Relaxed structures from a DFT study of the asymmetric 51.7° grain boundary (6 -8 5)/(2 0 -1) (Σ25) in fluorite NiSi2

They can include metastable forms and reference structures, such as a clean host or a free molecule. Learned potentials proposed many of the starting structures, and made any amorphous part.

A form of the boundary (127 Ni and 254 Si atoms), relaxed in r2SCAN:
381
Lattice="10.0765 0 -0.0004 1.4395 16.094 -0.0059 2.554 6.1219 31.2987" pbc="T T T"
Ni 5.758 8.047 0
Si 2.901 11.443 0.111
Si 2.153 3.411 0.176
Ni 9.33 6.836 0.235
Si 6.482 10.242 0.324
Si 5.748 2.184 0.366
Ni 2.881 5.594 0.537
Si 9.358 0.973 0.608
Si 10.077 9.017 0.566
Ni 6.472 4.368 0.749
Si 3.608 7.784 0.88
Si 4.318 15.847 0.858
Ni 10.037 3.176 0.98
Si 7.924 14.614 1.041
Si 7.176 6.57 1.097
Ni 3.612 1.937 1.261
Si 0.7 5.359 1.33
Si 1.462 13.372 1.304
Ni 7.205 0.704 1.419
Si 5.053 12.189 1.533
Si 4.331 4.129 1.635
Ni 2.136 15.566 1.671
Si 8.638 10.949 1.762
Si 7.892 2.898 1.853
Ni 5.79 14.379 1.924
Si 1.42 1.667 2.009
Si 2.174 9.702 2.055
Ni 9.368 13.133 2.097
Si 5.076 0.473 2.339
Si 5.739 8.525 2.278
Ni 2.907 11.879 2.396
Si 9.328 7.282 2.53
Si 10.056 15.313 2.536
Ni 6.485 10.717 2.579
Si 3.612 14.087 2.702
Si 2.892 6.044 2.83
Ni 10.074 9.454 2.835
Si 6.475 4.853 3.04
Si 7.233 12.888 3.021
Ni 3.599 8.228 3.188
Si 10.787 11.647 3.191
Si 10.04 3.619 3.27
Ni 7.147 7.062 3.356
Si 3.636 2.405 3.546
Si 4.369 10.411 3.491
Ni 10.781 5.801 3.605
Si 7.21 1.183 3.726
Si 7.899 9.252 3.722
Ni 4.362 4.588 3.941
Si 2.127 16.036 3.944
Si 1.416 7.991 3.989
Ni 7.884 3.373 4.144
Ni 1.423 2.112 4.243
Si 5.806 14.862 4.213
Si 8.591 5.572 4.436
Si 5.029 6.779 4.36
Si 9.356 13.591 4.44
Ni 5.117 0.957 4.637
Si 2.165 4.297 4.662
Si 2.922 12.346 4.66
Ni 10.046 15.802 4.803
Si 6.516 11.21 4.897
Ni 3.598 14.555 4.927
Si 9.35 1.867 5.142
Si 10.042 9.954 5.125
Si 5.775 3.161 5.172
Ni 7.227 13.409 5.268
Si 4.348 16.743 5.318
Ni 10.816 12.108 5.42
Si 3.614 8.671 5.514
Si 7.121 7.541 5.658
Ni 4.389 10.853 5.745
Si 11.513 14.297 5.797
Si 7.932 15.537 5.846
Si 10.807 6.251 5.904
Ni 7.895 9.779 5.946
Si 5.069 13.084 5.997
Ni 1.378 8.439 6.242
Si 4.372 5.039 6.292
Si 2.205 10.584 6.431
Si 1.445 2.574 6.534
Si 7.842 3.912 6.517
Ni 8.653 6.093 6.601
Ni 4.981 7.235 6.677
Ni 2.198 4.696 6.855
Si 5.142 1.424 6.98
Si 9.219 8.287 6.98
Si 5.87 9.45 7.038
Si 8.762 11.694 7.02
Si 3.609 15.024 7.224
Si 10.045 16.249 7.165
Ni 9.338 2.349 7.305
Si 2.73 6.893 7.415
Ni 4.344 17.165 7.494
Ni 5.771 3.612 7.564
Si 10.056 4.5 7.631
Si 11.176 12.496 7.65
Si 7.401 13.726 7.78
Si 4.325 11.434 8.049
Ni 11.554 14.724 8
Ni 7.957 15.999 8.162
Si 6.017 5.85 8.306
Si 2.163 16.97 8.295
Si 5.102 13.64 8.415
Si 7.353 2.1 8.559
Si 3.553 3.76 8.589
Si 10.682 9.145 8.633
Ni 2.276 10.71 8.638
Si 8.033 7.067 8.697
Si 5.79 16.083 8.931
Ni 5.858 8.163 9.012
Ni 1.632 5.049 9.203
Ni 10.025 11.311 9.161
Si 5.996 10.41 9.551
Si 7.931 11.92 9.576
Si 1.722 7.232 9.693
Si 3.671 8.847 9.657
Si 10.331 13.635 9.702
Si 4.349 17.858 9.664
Si 9.516 5.478 9.784
Si 2.414 15.123 10
Ni 5.17 4.624 10.103
Ni 8.149 14.167 10.178
Ni 9.588 7.763 10.343
Ni 3.863 11.053 10.419
Ni 2.268 17.443 10.479
Si 8.079 16.473 10.567
Si 10.146 18.177 10.703
Si 5.212 6.806 10.774
Si 7.343 8.428 10.803
Si 11.687 11.618 10.8
Si 3.855 13.344 10.796
Si 10.981 3.609 10.882
Si 3.106 5.202 10.882
Si 9.463 10.012 10.893
Si 5.999 14.761 10.886
Ni 5.916 17.103 11.342
Ni 8.832 4.251 11.541
Ni 3.076 7.471 11.547
Ni 7.33 10.624 11.546
Ni 11.632 13.817 11.643
Si 4.566 3.264 11.914
Si 6.643 4.839 11.903
Si 7.395 12.898 11.984
Si 9.466 14.527 12.009
Si 8.833 6.464 12.106
Si 10.988 8.062 12.114
Si 3.092 9.725 12.097
Si 5.235 11.316 12.133
Si 11.616 16.109 12.128
Si 3.795 17.76 12.126
Ni 6.662 7.115 12.638
Ni 9.451 16.775 12.579
Ni 2.4 3.912 12.706
Ni 10.976 10.31 12.659
Ni 5.239 13.59 12.703
Si 8.079 2.915 13.202
Si 5.22 15.854 13.196
Si 7.327 17.433 13.158
Si 10.285 4.514 13.264
Si 2.371 6.14 13.294
Si 4.531 7.768 13.29
Si 6.628 9.342 13.275
Si 8.819 10.951 13.252
Si 10.948 12.525 13.306
Si 3.072 14.181 13.294
Ni 5.939 3.564 13.842
Ni 8.777 13.208 13.834
Ni 10.279 6.762 13.905
Ni 4.502 10.009 13.944
Ni 3.052 16.44 13.892
Si 5.975 5.788 14.424
Si 10.27 9.016 14.446
Si 2.34 10.635 14.45
Si 8.776 15.479 14.385
Si 10.929 17.072 14.402
Si 3.823 4.203 14.47
Si 8.108 7.385 14.458
Si 4.514 12.269 14.462
Si 6.66 13.877 14.472
Si 3.082 18.696 14.463
Ni 9.547 3.196 15.039
Ni 8.117 9.64 15.039
Ni 6.65 16.142 15.037
Ni 3.838 6.451 15.106
Ni 2.359 12.868 15.079
Si 7.388 3.831 15.646
Si 8.088 11.903 15.62
Si 10.257 13.515 15.6
Si 12.41 15.123 15.641
Si 9.563 5.438 15.651
Si 1.659 7.081 15.66
Si 3.812 8.689 15.701
Si 5.981 10.302 15.681
Si 4.506 16.767 15.65
Si 6.68 18.373 15.655
Ni 11.71 9.336 16.222
Ni 10.231 15.753 16.195
Ni 7.419 6.062 16.264
Ni 5.952 12.565 16.262
Ni 4.522 19.009 16.262
Si 10.987 3.509 16.838
Si 7.408 8.328 16.829
Si 9.555 9.936 16.839
Si 5.961 14.82 16.843
Si 10.245 18.001 16.831
Si 3.139 5.132 16.899
Si 5.293 6.726 16.916
Si 11.729 11.569 16.851
Si 3.798 13.189 16.855
Si 8.093 16.416 16.877
Ni 11.017 5.765 17.409
Ni 9.567 12.195 17.357
Ni 3.79 15.443 17.396
Ni 5.292 8.997 17.467
Ni 8.13 18.64 17.459
Si 10.997 8.023 18.007
Si 3.12 9.68 17.995
Si 5.25 11.253 18.049
Si 7.441 12.862 18.026
Si 9.538 14.437 18.011
Si 11.698 16.064 18.007
Si 3.784 17.69 18.037
Si 6.741 4.772 18.143
Si 8.849 6.35 18.105
Si 5.99 19.289 18.099
Ni 8.829 8.614 18.598
Ni 3.093 11.895 18.642
Ni 11.669 18.293 18.595
Ni 4.617 5.429 18.722
Ni 7.406 15.089 18.663
Si 10.274 4.445 19.175
Si 2.452 6.095 19.173
Si 8.834 10.889 19.168
Si 10.977 12.48 19.204
Si 3.08 14.142 19.187
Si 5.236 15.74 19.195
Si 4.603 7.678 19.292
Si 6.674 9.307 19.317
Si 7.426 17.365 19.399
Si 9.502 18.94 19.387
Ni 2.437 8.387 19.658
Ni 6.739 11.581 19.755
Ni 10.992 14.733 19.754
Ni 5.237 17.954 19.76
Ni 8.153 5.102 19.959
Si 8.07 7.444 20.415
Si 4.606 12.192 20.408
Si 10.963 17.002 20.419
Si 3.087 18.596 20.419
Si 10.214 8.86 20.506
Si 2.382 10.586 20.501
Si 6.726 13.777 20.498
Si 8.857 15.399 20.527
Si 5.362 20.121 20.592
Si 5.99 5.731 20.734
Ni 11.8 4.762 20.822
Ni 10.205 11.152 20.882
Ni 4.48 14.441 20.958
Ni 5.92 8.037 21.123
Ni 8.898 17.58 21.198
Si 11.654 7.081 21.301
Si 4.553 16.727 21.517
Si 9.719 4.347 21.637
Si 3.738 8.57 21.599
Si 10.398 13.357 21.644
Si 12.346 14.972 21.608
Si 6.138 10.285 21.725
Si 8.073 11.794 21.75
Ni 4.043 10.893 22.14
Ni 12.437 17.155 22.098
Ni 8.211 14.041 22.289
Si 8.279 6.121 22.37
Si 6.036 15.137 22.604
Ni 11.792 11.494 22.663
Si 3.387 13.06 22.668
Si 10.516 18.444 22.712
Si 6.716 20.104 22.742
Si 8.967 8.565 22.886
Si 11.906 5.234 23.006
Si 8.051 16.355 22.995
Ni 6.112 6.206 23.139
Ni 2.514 7.481 23.301
Si 9.744 10.77 23.252
Si 6.667 8.478 23.521
Si 2.893 9.708 23.651
Si 4.013 17.704 23.67
Ni 8.298 18.592 23.737
Ni 9.725 5.039 23.807
Si 11.339 15.312 23.886
Ni 4.73 19.855 23.996
Si 4.024 5.956 24.136
Si 10.46 7.18 24.077
Si 5.307 10.51 24.281
Si 8.199 12.754 24.263
Si 4.85 13.918 24.321
Si 8.927 20.781 24.321
Ni 11.871 17.508 24.446
Ni 9.087 14.97 24.624
Ni 5.416 16.112 24.7
Si 6.226 18.293 24.784
Si 12.624 19.63 24.767
Si 11.864 11.62 24.87
Si 9.697 17.165 25.009
Ni 12.691 13.766 25.059
Si 9 9.12 25.304
Ni 6.174 12.425 25.355
Si 3.262 15.954 25.397
Si 6.137 6.667 25.455
Si 2.555 7.908 25.504
Ni 9.679 11.351 25.556
Si 6.948 14.663 25.643
Si 10.455 13.533 25.787
Ni 3.253 10.096 25.881
Si 9.721 5.461 25.983
Ni 6.841 8.795 26.033
Si 8.294 19.043 26.129
Si 4.026 12.251 26.176
Si 4.719 20.337 26.159
Ni 10.471 7.65 26.374
Si 7.552 10.994 26.404
Ni 4.023 6.403 26.498
Si 11.147 9.858 26.641
Si 11.904 17.908 26.639
Ni 8.952 21.247 26.664
Si 4.713 8.614 26.861
Si 9.04 15.425 26.941
Si 5.478 16.633 26.865
Si 8.263 7.343 27.088
Ni 12.646 20.093 27.058
Ni 6.185 18.831 27.157
Si 12.652 14.214 27.312
Si 11.942 6.168 27.357
Ni 9.707 17.617 27.36
Si 6.17 12.952 27.579
Si 6.859 21.021 27.575
Ni 3.288 16.403 27.696
Si 9.699 11.793 27.81
Si 10.432 19.8 27.755
Ni 6.921 15.142 27.945
Si 4.029 18.586 28.031
Si 3.282 10.557 28.11
Ni 10.47 13.976 28.113
Si 6.836 9.317 28.28
Si 7.594 17.351 28.261
Ni 3.995 12.75 28.466
Si 11.177 16.16 28.471
Si 10.457 8.118 28.599
Ni 7.583 11.487 28.722
Si 4.013 6.891 28.765
Si 4.74 14.922 28.771
Ni 11.162 10.325 28.905
Si 8.329 13.679 29.023
Si 8.993 21.732 28.962
Ni 4.7 9.072 29.204
Si 11.894 12.502 29.246
Si 12.648 20.537 29.292
Ni 8.279 7.826 29.377
Si 6.177 19.306 29.448
Si 5.43 11.256 29.539
Ni 11.933 6.639 29.63
Si 9.737 18.076 29.666
Si 9.015 10.016 29.768
Ni 6.863 21.501 29.882
Si 12.606 8.832 29.997
Si 13.369 16.846 29.971
Ni 10.456 20.268 30.04
Si 6.892 15.634 30.204
Si 6.145 7.59 30.26
Ni 4.032 19.029 30.321
Si 9.751 6.358 30.443
Si 10.461 14.421 30.421
Ni 7.597 17.836 30.552
Si 3.992 13.188 30.735
Si 4.71 21.231 30.693
Ni 11.188 16.611 30.764
Si 8.321 20.02 30.935
Si 7.587 11.963 30.977
Ni 4.738 15.368 31.066
Si 11.916 18.794 31.125
Si 11.168 10.761 31.19

A form of the boundary (136 Ni and 272 Si atoms), relaxed in r2SCAN:
408
Lattice="10.0765 0 0.0073 1.4395 16.094 -0.0097 -0.9759 3.9718 33.3546" pbc="T T T"
Si 5.403 4.026 0.011
Ni 2.527 7.409 0.183
Si 9.713 10.86 0.19
Si 8.994 2.811 0.259
Ni 6.121 6.217 0.366
Si 2.528 1.58 0.513
Si 3.235 9.612 0.471
Ni 9.699 4.996 0.643
Si 6.112 0.357 0.694
Si 6.846 8.407 0.707
Ni 3.266 3.756 0.884
Si 10.414 7.194 0.95
Si 11.162 15.224 0.954
Ni 6.835 2.543 1.085
Si 4.687 14.021 1.198
Ni 0.35 1.318 1.313
Si 3.983 5.941 1.272
Si 8.264 12.787 1.405
Si 7.536 4.741 1.49
Ni 5.427 16.217 1.606
Si 1.089 3.502 1.674
Si 1.807 11.541 1.656
Ni 8.998 14.973 1.753
Si 5.391 10.34 1.915
Si 4.709 2.314 2.014
Ni 2.518 13.732 2.023
Si 8.993 9.121 2.122
Si 8.27 1.067 2.159
Ni 6.116 12.538 2.275
Si 3.242 15.928 2.358
Si 2.528 7.85 2.467
Ni 9.716 11.307 2.473
Si 6.12 6.685 2.665
Si 6.865 14.723 2.66
Ni 3.227 10.045 2.754
Si 9.701 5.443 2.926
Si 10.421 13.493 2.85
Ni 6.856 8.886 2.977
Si 3.953 12.241 3.089
Si 3.288 4.208 3.187
Ni 10.402 7.636 3.225
Si 6.84 3.028 3.392
Si 7.564 11.068 3.359
Si 0.357 1.782 3.588
Ni 4.004 6.373 3.582
Si 1.049 9.816 3.591
Ni 7.519 5.221 3.788
Si 4.699 8.575 3.837
Si 4.002 0.595 3.893
Ni 1.106 3.94 3.921
Si 8.996 15.447 4.048
Si 8.257 7.404 4.131
Si 1.79 6.142 4.309
Si 2.503 14.194 4.293
Ni 8.273 1.537 4.42
Ni 4.74 2.78 4.352
Si 6.118 13.008 4.562
Ni 3.238 16.379 4.601
Si 9.031 3.731 4.778
Si 9.676 11.785 4.777
Si 5.417 4.955 4.887
Ni 6.892 15.192 4.948
Si 3.216 10.513 5.03
Si 2.547 2.489 5.065
Ni 10.408 13.97 5.104
Si 6.843 9.367 5.267
Ni 3.93 12.683 5.346
Si 6.154 1.289 5.437
Si 10.379 8.095 5.537
Si 11.152 16.126 5.465
Ni 7.537 11.564 5.625
Si 4.688 14.871 5.616
Ni 1.015 10.317 5.85
Si 4.003 6.787 5.96
Si 7.594 5.683 6.117
Ni 4.696 9.046 6.064
Si 8.291 13.704 6.128
Si 1.207 4.439 6.245
Si 1.764 12.511 6.191
Ni 8.224 7.918 6.386
Ni 1.739 6.644 6.51
Si 5.405 11.248 6.479
Si 8.299 1.991 6.697
Si 4.762 3.245 6.783
Si 2.515 8.792 6.831
Si 8.932 10.12 6.882
Si 3.246 16.815 6.881
Ni 9.082 4.209 6.965
Ni 2.553 2.804 7.314
Si 6.936 15.609 7.287
Ni 5.564 5.385 7.356
Si 6.146 7.669 7.378
Si 10.372 14.383 7.458
Si 9.746 6.352 7.648
Si 3.967 13.141 7.642
Ni 11.172 16.543 7.686
Ni 6.246 1.668 7.753
Ni 4.706 15.311 7.755
Si 0.366 2.736 7.959
Si 1.18 10.749 8.067
Si 7.634 11.886 8.127
Si 7.182 3.818 8.153
Si 4.83 9.496 8.345
Si 3.989 1.305 8.378
Ni 1.808 12.957 8.431
Ni 8.261 14.107 8.426
Si 2.605 6.748 8.545
Si 8.488 8.298 8.678
Ni 5.396 11.704 8.724
Si 2.603 15.059 8.66
Si 6.049 13.899 9.005
Si 9.077 16.26 8.997
Ni 2.689 9.042 9.062
Si 4.193 4.838 9.392
Si 6.332 6.183 9.47
Si 3.148 11.358 9.475
Si 2.144 3.231 9.585
Si 9.677 1.472 9.745
Si 10.44 9.279 9.681
Ni 6.418 8.461 9.858
Ni 7.492 2.379 10.058
Ni 0.741 11.574 10.2
Ni 4.79 15.29 10.23
Ni 2.043 5.401 10.267
Si 8.696 12.453 10.383
Si 6.464 10.741 10.493
Si 10.869 13.865 10.534
Si 5.375 2.942 10.615
Si 7.774 4.601 10.622
Si 9.866 6.002 10.558
Si 3.389 1.392 10.721
Si 1.98 7.653 10.808
Si 4.218 9.205 10.794
Si 2.697 15.749 10.879
Ni 8.721 14.775 10.969
Ni 1.186 1.898 11.371
Ni 5.55 5.151 11.387
Ni 4.359 11.471 11.356
Ni 9.931 8.146 11.535
Si 6.439 15.377 11.733
Si 8.434 16.992 11.736
Si 5.629 7.374 11.831
Si 7.772 8.869 11.769
Si 4.255 13.77 11.835
Si 9.039 2.567 11.856
Si 1.205 4.15 11.949
Si 9.998 10.431 11.924
Si 2.153 12.074 11.901
Si 3.436 5.73 12.001
Ni 7.851 11.211 12.325
Ni 4.839 1.566 12.49
Ni 2.037 14.332 12.523
Ni 9.137 4.723 12.591
Ni 3.467 7.979 12.593
Si 7.871 13.485 12.803
Si 9.94 15.024 12.917
Si 2.681 2.171 13.127
Si 4.873 3.801 13.096
Si 7.015 5.42 13.108
Si 3.515 10.238 13.117
Si 5.751 11.86 13.063
Si 1.985 16.621 13.14
Si 9.167 6.928 13.206
Si 1.308 8.571 13.209
Ni 5.742 14.116 13.629
Ni 9.894 17.27 13.617
Ni 7.013 7.691 13.694
Ni 2.707 4.393 13.763
Ni 1.351 10.832 13.756
Si 6.321 1.855 14.231
Si 7.098 9.938 14.177
Si 9.238 11.502 14.192
Si 3.54 14.675 14.235
Si 5.63 16.332 14.242
Si 8.464 3.416 14.327
Si 0.551 5.039 14.332
Si 2.73 6.65 14.337
Si 4.904 8.292 14.349
Si 1.324 13.08 14.281
Ni 9.217 13.757 14.755
Ni 6.316 4.101 14.899
Ni 4.954 10.559 14.888
Ni 3.456 16.923 14.894
Ni 0.579 7.265 15.008
Si 4.976 12.809 15.418
Si 7.107 14.398 15.441
Si 9.231 15.985 15.417
Si 1.288 17.595 15.442
Si 2.02 3.082 15.531
Si 4.168 4.711 15.532
Si 6.322 6.356 15.477
Si 8.479 7.947 15.49
Si 0.609 9.537 15.528
Si 2.789 11.149 15.528
Ni 8.51 10.214 16.018
Ni 7.089 16.658 16.041
Ni -0.127 3.731 16.126
Ni 4.173 6.956 16.119
Ni 2.811 13.408 16.072
Si 8.528 12.468 16.573
Si 0.615 14.069 16.566
Si 5.638 2.794 16.693
Si 7.785 4.403 16.676
Si 4.196 9.221 16.674
Si 6.368 10.822 16.684
Si 2.78 15.641 16.682
Si 4.927 17.249 16.665
Si -0.128 5.975 16.785
Si 2.036 7.576 16.785
Ni 6.391 13.088 17.239
Ni 10.691 16.312 17.232
Ni 3.475 3.385 17.317
Ni 7.753 6.636 17.286
Ni 2.054 9.83 17.34
Si 7.775 8.895 17.829
Si 9.956 10.507 17.83
Si 6.396 15.333 17.826
Si 8.544 16.961 17.827
Si 9.277 2.449 17.916
Si 1.333 4.059 17.941
Si 3.458 5.645 17.917
Si 5.588 7.234 17.94
Si 2.086 12.096 17.868
Si 4.242 13.688 17.881
Ni 9.985 12.779 18.35
Ni 7.108 3.121 18.464
Ni 5.611 9.485 18.47
Ni 4.249 15.942 18.459
Ni 1.347 6.287 18.603
Si 5.661 11.751 19.009
Si 7.834 13.394 19.021
Si 10.013 15.005 19.026
Si 2.101 16.628 19.031
Si 4.934 3.712 19.116
Si 7.024 5.368 19.123
Si 9.24 6.963 19.077
Si 4.244 18.189 19.127
Si 1.326 8.541 19.166
Si 3.466 10.105 19.181
Ni 9.214 9.211 19.602
Ni 7.857 15.651 19.595
Ni 0.671 2.773 19.741
Ni 4.822 5.927 19.729
Ni 3.551 12.352 19.664
Si 9.256 11.473 20.149
Si 8.579 3.422 20.218
Si 7.049 9.805 20.241
Si 1.397 13.115 20.152
Si 7.883 17.872 20.231
Si 4.813 8.184 20.295
Si 3.549 14.623 20.25
Si 5.691 16.243 20.262
Si 0.624 5.019 20.441
Si 2.693 6.559 20.555
Ni 8.527 5.712 20.835
Ni 7.097 12.065 20.765
Ni 1.427 15.321 20.767
Ni 5.725 18.477 20.868
Ni 2.713 8.833 21.033
Si 0.567 9.612 21.434
Si 7.128 14.314 21.357
Si 9.359 15.894 21.409
Si 6.31 6.273 21.523
Si 8.411 7.969 21.457
Si 4.936 12.67 21.527
Si 1.525 17.477 21.502
Si 2.13 3.052 21.622
Si 4.125 4.666 21.625
Si 2.792 11.174 21.589
Ni 0.634 11.898 21.823
Ni 6.205 8.572 22.002
Ni 5.014 14.893 21.971
Ni 9.378 18.145 21.987
Ni 1.844 5.269 22.389
Si 7.867 4.295 22.479
Si 8.584 12.391 22.55
Si 6.346 10.839 22.564
Si 7.176 18.651 22.637
Si 2.79 15.442 22.736
Si 5.189 17.102 22.743
Si -0.305 6.179 22.824
Si 0.698 14.042 22.8
Si 4.1 9.302 22.865
Si 1.869 7.59 22.975
Ni 5.775 4.754 23.128
Ni 8.522 14.642 23.091
Ni 9.824 8.47 23.158
Ni 3.072 17.665 23.3
Ni 4.147 11.582 23.5
Si 0.887 18.572 23.613
Si 0.124 10.764 23.677
Si 8.42 16.812 23.773
Si 7.416 8.686 23.883
Si 4.232 13.86 23.888
Si 6.371 15.206 23.966
Ni 7.875 11.001 24.296
Si 1.487 3.784 24.361
Si 4.515 6.144 24.353
Ni 5.168 8.339 24.634
Si 7.962 4.985 24.698
Si 2.076 11.746 24.68
Si 7.959 13.296 24.813
Ni 2.304 5.936 24.932
Ni 8.757 7.086 24.927
Si 5.735 10.548 25.013
Si 6.576 18.738 24.98
Si 2.931 8.157 25.231
Si 3.382 16.225 25.205
Si 9.384 9.295 25.291
Si 10.198 17.307 25.399
Ni 5.859 4.733 25.603
Ni 4.318 18.375 25.604
Ni -0.608 3.501 25.672
Si 6.597 6.902 25.716
Si 0.819 13.691 25.71
Si 0.192 5.661 25.9
Si 4.419 12.374 25.98
Ni 5 14.659 26.001
Ni 8.011 17.24 26.044
Si 3.628 4.435 26.071
Ni 1.482 15.834 26.393
Si 7.318 3.229 26.477
Si 1.633 9.923 26.476
Si 8.049 11.251 26.527
Si 5.802 16.798 26.575
Si 2.265 18.052 26.661
Ni 8.825 13.4 26.848
Si 5.159 8.796 26.879
Ni 2.34 12.125 26.972
Si 9.357 15.604 27.113
Si 2.273 6.339 27.23
Si 8.8 7.532 27.167
Si 2.97 14.361 27.241
Ni 5.869 10.998 27.294
Si 6.562 13.256 27.398
Ni 9.55 9.727 27.508
Si 5.876 5.172 27.742
Ni 3.027 8.48 27.733
Si 0.185 11.948 27.821
Si -0.588 3.918 27.893
Si 4.41 18.754 27.921
Ni 6.634 7.361 28.012
Si 3.721 10.677 28.09
Ni 0.156 6.074 28.254
Si 7.348 9.531 28.328
Si 8.017 17.555 28.293
Ni 3.672 4.851 28.41
Si 5.148 15.088 28.471
Si 0.888 8.258 28.581
Si 1.534 16.313 28.58
Ni 7.326 3.664 28.757
Si 4.446 7.035 28.796
Ni 2.291 18.507 28.938
Si 8.774 13.902 29.049
Ni 5.824 17.264 29.005
Si 8.061 5.85 29.064
Si 2.307 12.639 29.227
Si 1.569 4.596 29.31
Ni 9.458 16.103 29.437
Si 5.865 11.469 29.521
Si 6.563 19.449 29.465
Ni 3.045 14.822 29.57
Si 9.515 10.227 29.766
Ni 6.56 13.67 29.776
Si 10.208 18.262 29.77
Si 3 8.976 29.999
Si 3.725 17.016 29.966
Ni 0.163 12.407 30.133
Si 7.277 15.835 30.171
Si 6.611 7.803 30.269
Ni 3.708 11.157 30.38
Si 0.863 14.601 30.432
Si 0.143 6.551 30.508
Ni 7.337 9.999 30.604
Si 3.699 5.321 30.698
Si 4.445 13.359 30.693
Ni 0.849 8.736 30.885
Si 8.036 12.194 30.891
Si 7.322 4.115 31
Ni 4.448 7.506 31.083
Si 1.571 10.923 31.236
Si 2.294 18.976 31.198
Ni 8.046 6.312 31.335
Si 5.855 17.73 31.344
Si 5.173 9.703 31.443
Ni 1.567 5.071 31.605
Si 8.757 8.502 31.702
Si 9.475 16.542 31.684
Ni 5.137 3.826 31.752
Si 3.028 15.302 31.867
Si 2.3 7.257 31.953
Ni 10.215 18.726 32.045
Si 6.581 14.103 32.086
Si 5.877 6.023 32.159
Ni 3.729 17.5 32.273
Si -0.598 4.82 32.404
Si 0.15 12.85 32.408
Ni 7.298 16.288 32.474
Si 3.718 11.637 32.651
Ni 0.866 15.048 32.715
Si 4.452 19.687 32.664
Si 8.036 18.464 32.845
Si 7.33 10.432 32.887
Ni 4.444 13.827 32.992
Si 1.57 17.233 33.099
Si 0.851 9.183 33.168
Ni 8.037 12.634 33.175
Si 5.161 16.018 33.347
